Relaxed structures: Pd7Cu2

One point defect at a time was put into Pd7Cu2: Cu vacancy; Pd vacancy (next to 6 Cu and 6 Pd). The perfect cell has 27 atoms. Its lattice was held, and the atoms relaxed.

A neutral Cu vacancy in Pd7Cu2 (P-31m), 27-atom cell, relaxed in r2SCAN:
{"group": "R32", "cell": {"a": 8.179, "c": 19.926}, "sites": [["Cu", "6c", 0, 0, 0.1669], ["Cu", "9e", 0, 0.3359, 0.5], ["Pd", "9e", 0, 0.6688, 0.5], ["Pd", "18f", 0.1082, 0.22, 0.3925], ["Pd", "18f", 0.1096, 0.2213, 0.7243], ["Pd", "18f", 0.1096, 0.2219, 0.0583]]}

A neutral Cu vacancy in Pd7Cu2 (P-31m), 27-atom cell, relaxed in PBEsol:
{"group": "R32", "cell": {"a": 8.114, "c": 19.793}, "sites": [["Cu", "6c", 0, 0, 0.1669], ["Cu", "9e", 0, 0.3354, 0.5], ["Pd", "9e", 0, 0.6692, 0.5], ["Pd", "18f", 0.1084, 0.2201, 0.3922], ["Pd", "18f", 0.1099, 0.2221, 0.058], ["Pd", "18f", 0.1099, 0.2215, 0.7241]]}

A neutral Pd vacancy (next to 6 Cu and 6 Pd) in Pd7Cu2 (P-31m), 27-atom cell, relaxed in r2SCAN:
{"group": "R-3m", "cell": {"a": 8.179, "c": 19.926}, "sites": [["Cu", "18f", 0, 0.3351, 0], ["Pd", "6c", 0, 0, 0.3318], ["Pd", "18h", 0.1088, 0.5544, 0.2256], ["Pd", "18h", 0.1096, 0.5548, 0.8891], ["Pd", "18h", 0.1106, 0.2211, 0.8959]]}

A neutral Pd vacancy (next to 6 Cu and 6 Pd) in Pd7Cu2 (P-31m), 27-atom cell, relaxed in PBEsol:
{"group": "R-3m", "cell": {"a": 8.114, "c": 19.793}, "sites": [["Cu", "18f", 0, 0.3341, 0], ["Pd", "6c", 0, 0, 0.3321], ["Pd", "18h", 0.109, 0.5545, 0.2252], ["Pd", "18h", 0.1099, 0.555, 0.8892], ["Pd", "18h", 0.1105, 0.221, 0.8951]]}
